Relaxed structures: P-6m2 TaN(10-10) on C2/m As2Te3(100)

10 cells of TaN(10-10) on 2 of As2Te3(100), with [1-213] along [010]; the film is strained by −1.4% and −3.1% in the plane and +1.2% along its normal. The learned potential PET-MAD placed the film on the substrate, for up to three pairs of terminations. DFT then relaxed up to 6 Å on each side of the interface, with the rest of the substrate held and the rest of the film rigid, and the same atoms of each slab alone.

The interface (32 As, 50 N, 50 Ta and 48 Te atoms), relaxed in r2SCAN+rVV10:
180
Lattice="4.0217 0 0 0 20.045 0 0 0 56" pbc="T T F"
Te 2.009 5.13 7.1
Te 2.009 15.152 7.1
As 4.021 6.503 8.3
As 4.021 16.526 8.3
Te 4.013 1.828 8.514
Te 4.013 11.85 8.514
As 2.002 3.485 9.64
As 2.002 13.507 9.64
Te 2.004 8.779 9.948
Te 2.004 18.802 9.948
Te 4.019 5.363 10.664
Te 4.019 15.385 10.664
As 4.012 0.605 10.976
As 4.012 10.628 10.976
Te 2.004 2.265 12.095
Te 2.004 12.288 12.095
As 2.011 7.554 12.271
As 2.011 17.576 12.271
Te 0 8.959 13.478
Te 0 18.982 13.478
Te 0 4.615 14.469
Te 0 14.637 14.469
As 2.011 6.02 15.676
As 2.011 16.042 15.676
Te 2.011 1.298 15.852
Te 2.011 11.32 15.852
As 0 2.949 16.961
As 0 12.971 16.961
Te 0 8.182 17.231
Te 0 18.204 17.231
Te 2.011 4.8 18.019
Te 2.011 14.823 18.019
As 2.011 0.011 18.288
As 2.011 10.034 18.288
Te 0 1.662 19.398
Te 0 11.685 19.398
As 0 6.962 19.573
As 0 16.985 19.573
Te 2.011 8.367 20.78
Te 2.011 18.39 20.78
Te 2.011 4.023 21.772
Te 2.011 14.046 21.772
As 0 5.428 22.979
As 0 15.45 22.979
Te 0 0.706 23.155
Te 0 10.728 23.155
As 2.011 2.357 24.264
As 2.011 12.379 24.264
Te 2.011 7.59 24.534
Te 2.011 17.612 24.534
Te 0 4.208 25.321
Te 0 14.231 25.321
As 0 9.442 25.591
As 0 19.464 25.591
Te 2.011 1.07 26.7
Te 2.011 11.093 26.7
As 2.011 6.37 26.876
As 2.011 16.393 26.876
Te 0 7.775 28.083
Te 0 17.798 28.083
Te 0 3.431 29.075
Te 0 13.454 29.075
Te 2.011 0.154 30.292
As 2.011 4.843 30.276
As 2.011 14.809 30.338
Te 2.011 10.131 30.477
As 0.001 1.758 31.447
As 0 11.761 31.637
Te 4.02 6.97 31.733
Te 0.004 17.078 31.896
Te 2.009 3.522 32.558
Te 2.011 13.599 32.676
As 2.014 19.001 32.816
As 2.008 8.804 32.868
Te 0.003 0.553 33.986
As 4.015 5.639 34.002
Te 4.021 10.43 34.032
As 0.005 16.112 34.326
Te 2.004 6.965 35.247
Te 2.017 17.684 35.281
N 2.005 0.107 37.966
N 4.015 2.111 37.968
N 2.004 4.111 37.963
N 4.017 6.134 37.974
N 2.007 8.152 38.014
N 4.015 10.127 37.981
N 2.003 12.133 37.968
N 4.013 14.14 37.978
N 2 16.117 38.004
N 4.012 18.135 37.971
Ta 4.015 0.109 38.607
Ta 2.005 2.112 38.603
Ta 4.015 4.116 38.604
Ta 2.007 6.119 38.587
Ta 4.019 8.131 38.641
Ta 2.005 10.137 38.621
Ta 4.015 12.132 38.609
Ta 2.004 14.128 38.616
Ta 4.009 16.136 38.634
Ta 2.001 18.147 38.602
N 0.998 1.108 40.362
N 3.01 3.114 40.361
N 1 5.118 40.359
N 3.01 7.122 40.372
N 0.995 9.128 40.381
N 3.009 11.133 40.371
N 0.998 13.135 40.37
N 3.012 15.139 40.377
N 0.998 17.145 40.371
N 3.008 19.148 40.362
Ta 3.009 1.109 41.222
Ta 0.999 3.114 41.221
Ta 3.01 5.117 41.221
Ta 0.999 7.12 41.228
Ta 3.008 9.127 41.234
Ta 0.997 11.133 41.229
Ta 3.01 13.135 41.228
Ta 0.999 15.139 41.232
Ta 3.009 17.146 41.228
Ta 0.998 19.15 41.222
N 2.004 0.107 42.943
N 4.015 2.111 42.943
N 2.004 4.116 42.943
N 4.015 6.12 42.943
N 2.004 8.125 42.943
N 4.015 10.129 42.943
N 2.004 12.134 42.943
N 4.015 14.138 42.943
N 2.004 16.143 42.943
N 4.015 18.147 42.943
Ta 4.013 0.107 43.806
Ta 2.002 2.112 43.806
Ta 4.013 4.116 43.806
Ta 2.002 6.121 43.806
Ta 4.013 8.125 43.806
Ta 2.002 10.13 43.806
Ta 4.013 12.134 43.806
Ta 2.002 14.139 43.806
Ta 4.013 16.143 43.806
Ta 2.002 18.148 43.806
N 0.994 1.111 45.5
N 3.005 3.115 45.5
N 0.994 5.12 45.5
N 3.005 7.124 45.5
N 0.994 9.129 45.5
N 3.005 11.133 45.5
N 0.994 13.138 45.5
N 3.005 15.142 45.5
N 0.994 17.147 45.5
N 3.005 19.151 45.5
Ta 3.006 1.112 46.364
Ta 0.996 3.116 46.364
Ta 3.006 5.12 46.364
Ta 0.996 7.125 46.364
Ta 3.006 9.13 46.364
Ta 0.996 11.134 46.364
Ta 3.006 13.138 46.364
Ta 0.996 15.143 46.364
Ta 3.006 17.148 46.364
Ta 0.996 19.152 46.364
N 1.999 0.11 48.051
N 4.01 2.115 48.051
N 1.999 4.119 48.051
N 4.01 6.123 48.051
N 1.999 8.128 48.051
N 4.01 10.132 48.051
N 1.999 12.137 48.051
N 4.01 14.142 48.051
N 1.999 16.146 48.051
N 4.01 18.151 48.051
Ta 4.011 0.113 48.934
Ta 2.001 2.117 48.934
Ta 4.011 4.122 48.934
Ta 2.001 6.126 48.934
Ta 4.011 8.131 48.934
Ta 2.001 10.135 48.934
Ta 4.011 12.14 48.934
Ta 2.001 14.144 48.934
Ta 4.011 16.149 48.934
Ta 2.001 18.153 48.934

The strained slab of P-6m2 TaN(10-10) alone (50 N and 50 Ta atoms), relaxed in r2SCAN+rVV10:
100
Lattice="4.0217 0 0 0 20.045 0 0 0 24" pbc="T T F"
N 2 0.106 6.521
N 4.011 2.11 6.521
N 2 4.115 6.521
N 4.011 6.119 6.521
N 2 8.124 6.521
N 4.011 10.128 6.521
N 2 12.133 6.521
N 4.011 14.137 6.521
N 2 16.142 6.521
N 4.011 18.146 6.521
Ta 4.011 0.106 7.15
Ta 2 2.11 7.15
Ta 4.011 4.115 7.15
Ta 2 6.119 7.15
Ta 4.011 8.124 7.15
Ta 2 10.128 7.15
Ta 4.011 12.133 7.15
Ta 2 14.137 7.15
Ta 4.011 16.142 7.15
Ta 2 18.146 7.15
N 0.994 1.108 8.912
N 3.005 3.112 8.912
N 0.994 5.117 8.912
N 3.005 7.121 8.912
N 0.994 9.126 8.912
N 3.005 11.13 8.912
N 0.994 13.135 8.912
N 3.005 15.139 8.912
N 0.994 17.144 8.912
N 3.005 19.148 8.912
Ta 3.005 1.108 9.769
Ta 0.994 3.112 9.769
Ta 3.005 5.117 9.769
Ta 0.994 7.121 9.769
Ta 3.005 9.126 9.769
Ta 0.994 11.13 9.769
Ta 3.005 13.135 9.769
Ta 0.994 15.139 9.769
Ta 3.005 17.144 9.769
Ta 0.994 19.148 9.769
N 1.999 0.106 11.483
N 4.01 2.111 11.483
N 1.999 4.115 11.483
N 4.01 6.12 11.483
N 1.999 8.124 11.483
N 4.01 10.129 11.483
N 1.999 12.133 11.483
N 4.01 14.138 11.483
N 1.999 16.142 11.483
N 4.01 18.147 11.483
Ta 4.009 0.107 12.347
Ta 1.998 2.111 12.347
Ta 4.009 4.116 12.347
Ta 1.998 6.12 12.347
Ta 4.009 8.125 12.347
Ta 1.998 10.129 12.347
Ta 4.009 12.134 12.347
Ta 1.998 14.138 12.347
Ta 4.009 16.143 12.347
Ta 1.998 18.147 12.347
N 0.99 1.11 14.04
N 3 3.115 14.04
N 0.99 5.119 14.04
N 3 7.124 14.04
N 0.99 9.128 14.04
N 3 11.133 14.04
N 0.99 13.137 14.04
N 3 15.142 14.04
N 0.99 17.146 14.04
N 3 19.151 14.04
Ta 3.002 1.111 14.905
Ta 0.991 3.116 14.905
Ta 3.002 5.12 14.905
Ta 0.991 7.124 14.905
Ta 3.002 9.129 14.905
Ta 0.991 11.134 14.905
Ta 3.002 13.138 14.905
Ta 0.991 15.143 14.905
Ta 3.002 17.147 14.905
Ta 0.991 19.151 14.905
N 1.994 0.109 16.592
N 4.005 2.114 16.592
N 1.994 4.119 16.592
N 4.005 6.123 16.592
N 1.994 8.127 16.592
N 4.005 10.132 16.592
N 1.994 12.136 16.592
N 4.005 14.141 16.592
N 1.994 16.145 16.592
N 4.005 18.15 16.592
Ta 4.007 0.112 17.474
Ta 1.996 2.117 17.474
Ta 4.007 4.121 17.474
Ta 1.996 6.126 17.474
Ta 4.007 8.13 17.474
Ta 1.996 10.135 17.474
Ta 4.007 12.139 17.474
Ta 1.996 14.144 17.474
Ta 4.007 16.148 17.474
Ta 1.996 18.153 17.474
